Relaxed structures: Rb2PdH6

A uniaxial stress strained Rb2PdH6 along [110]. Positive strain is tensile. Indices refer to the conventional cell of the ordered crystal (Fm-3m). The atoms and the rest of the lattice relaxed, so that the only stress is the imposed one.

Rb2PdH6 (Fm-3m), -1.6% uniaxial strain along [110], relaxed in r2SCAN (our DFT code):
{"group": "Immm", "cell": {"a": 5.933, "b": 6.054, "c": 8.569}, "sites": [["H", "4i", 0, 0, 0.1901], ["H", "8n", 0.1941, 0.1903, 0], ["Pd", "2a", 0, 0, 0], ["Rb", "4j", 0, 0.5, 0.2477]]}

Rb2PdH6 (Fm-3m), -1.6% uniaxial strain along [110], relaxed in PBEsol (our DFT code):
{"group": "Immm", "cell": {"a": 5.88, "b": 6.003, "c": 8.492}, "sites": [["H", "4i", 0, 0, 0.192], ["H", "8n", 0.1961, 0.1922, 0], ["Pd", "2a", 0, 0, 0], ["Rb", "4j", 0, 0.5, 0.2477]]}

Rb2PdH6 (Fm-3m), -1.6% uniaxial strain along [110], relaxed in LDA (GPAW):
{"group": "Immm", "cell": {"a": 5.744, "b": 5.863, "c": 8.302}, "sites": [["H", "4i", 0, 0, 0.195], ["H", "8n", 0.1993, 0.1952, 0], ["Pd", "2a", 0, 0, 0], ["Rb", "4j", 0, 0.5, 0.2473]]}

Rb2PdH6 (Fm-3m), -0.8% uniaxial strain along [110], relaxed in r2SCAN (our DFT code):
{"group": "Immm", "cell": {"a": 5.981, "b": 6.041, "c": 8.547}, "sites": [["H", "4i", 0, 0, 0.1906], ["H", "8n", 0.1926, 0.1907, 0], ["Pd", "2a", 0, 0, 0], ["Rb", "4j", 0, 0.5, 0.2489]]}

Rb2PdH6 (Fm-3m), -0.8% uniaxial strain along [110], relaxed in PBEsol (our DFT code):
{"group": "Immm", "cell": {"a": 5.928, "b": 5.989, "c": 8.471}, "sites": [["H", "4i", 0, 0, 0.1925], ["H", "8n", 0.1945, 0.1926, 0], ["Pd", "2a", 0, 0, 0], ["Rb", "4j", 0, 0.5, 0.2489]]}

Rb2PdH6 (Fm-3m), -0.8% uniaxial strain along [110], relaxed in LDA (GPAW):
{"group": "Immm", "cell": {"a": 5.791, "b": 5.85, "c": 8.279}, "sites": [["H", "4i", 0, 0, 0.1955], ["H", "8n", 0.1977, 0.1957, 0], ["Pd", "2a", 0, 0, 0], ["Rb", "4j", 0, 0.5, 0.2487]]}

Rb2PdH6 (Fm-3m), +0.8% uniaxial strain along [110], relaxed in r2SCAN (our DFT code):
{"group": "Immm", "cell": {"a": 6.016, "b": 6.077, "c": 8.505}, "sites": [["H", "4i", 0, 0, 0.1916], ["H", "8n", 0.1914, 0.1896, 0], ["Pd", "2a", 0, 0, 0], ["Rb", "4j", 0, 0.5, 0.2489]]}

Rb2PdH6 (Fm-3m), +0.8% uniaxial strain along [110], relaxed in PBEsol (our DFT code):
{"group": "Immm", "cell": {"a": 5.963, "b": 6.024, "c": 8.431}, "sites": [["H", "4i", 0, 0, 0.1935], ["H", "8n", 0.1934, 0.1915, 0], ["Pd", "2a", 0, 0, 0], ["Rb", "4j", 0, 0.5, 0.2489]]}

Rb2PdH6 (Fm-3m), +0.8% uniaxial strain along [110], relaxed in LDA (GPAW):
{"group": "Immm", "cell": {"a": 5.824, "b": 5.884, "c": 8.232}, "sites": [["H", "4i", 0, 0, 0.1967], ["H", "8n", 0.1965, 0.1946, 0], ["Pd", "2a", 0, 0, 0], ["Rb", "4j", 0, 0.5, 0.2487]]}

Rb2PdH6 (Fm-3m), +1.6% uniaxial strain along [110], relaxed in r2SCAN (our DFT code):
{"group": "Immm", "cell": {"a": 6.004, "b": 6.125, "c": 8.484}, "sites": [["H", "4i", 0, 0, 0.1921], ["H", "8n", 0.1918, 0.1882, 0], ["Pd", "2a", 0, 0, 0], ["Rb", "4j", 0, 0.5, 0.2478]]}

Rb2PdH6 (Fm-3m), +1.6% uniaxial strain along [110], relaxed in PBEsol (our DFT code):
{"group": "Immm", "cell": {"a": 5.949, "b": 6.071, "c": 8.412}, "sites": [["H", "4i", 0, 0, 0.194], ["H", "8n", 0.1938, 0.1901, 0], ["Pd", "2a", 0, 0, 0], ["Rb", "4j", 0, 0.5, 0.2479]]}

Rb2PdH6 (Fm-3m), +1.6% uniaxial strain along [110], relaxed in LDA (GPAW):
{"group": "Immm", "cell": {"a": 5.812, "b": 5.931, "c": 8.209}, "sites": [["H", "4i", 0, 0, 0.1973], ["H", "8n", 0.197, 0.1931, 0], ["Pd", "2a", 0, 0, 0], ["Rb", "4j", 0, 0.5, 0.2474]]}

Rb2PdH6 (Fm-3m), +1.6% uniaxial strain along [110], other dimensions held, relaxed in r2SCAN (our DFT code):
{"group": "Immm", "cell": {"a": 6.029, "b": 6.125, "c": 8.526}, "sites": [["H", "4i", 0, 0, 0.1911], ["H", "8n", 0.191, 0.1882, 0], ["Pd", "2a", 0, 0, 0], ["Rb", "4j", 0, 0.5, 0.2483]]}

Rb2PdH6 (Fm-3m), +1.6% uniaxial strain along [110], other dimensions held, relaxed in PBEsol (our DFT code):
{"group": "Immm", "cell": {"a": 5.976, "b": 6.071, "c": 8.451}, "sites": [["H", "4i", 0, 0, 0.1931], ["H", "8n", 0.193, 0.1901, 0], ["Pd", "2a", 0, 0, 0], ["Rb", "4j", 0, 0.5, 0.2484]]}

Rb2PdH6 (Fm-3m), +1.6% uniaxial strain along [110], other dimensions held, relaxed in LDA (GPAW):
{"group": "Immm", "cell": {"a": 5.837, "b": 5.931, "c": 8.255}, "sites": [["H", "4i", 0, 0, 0.1962], ["H", "8n", 0.1961, 0.1931, 0], ["Pd", "2a", 0, 0, 0], ["Rb", "4j", 0, 0.5, 0.248]]}
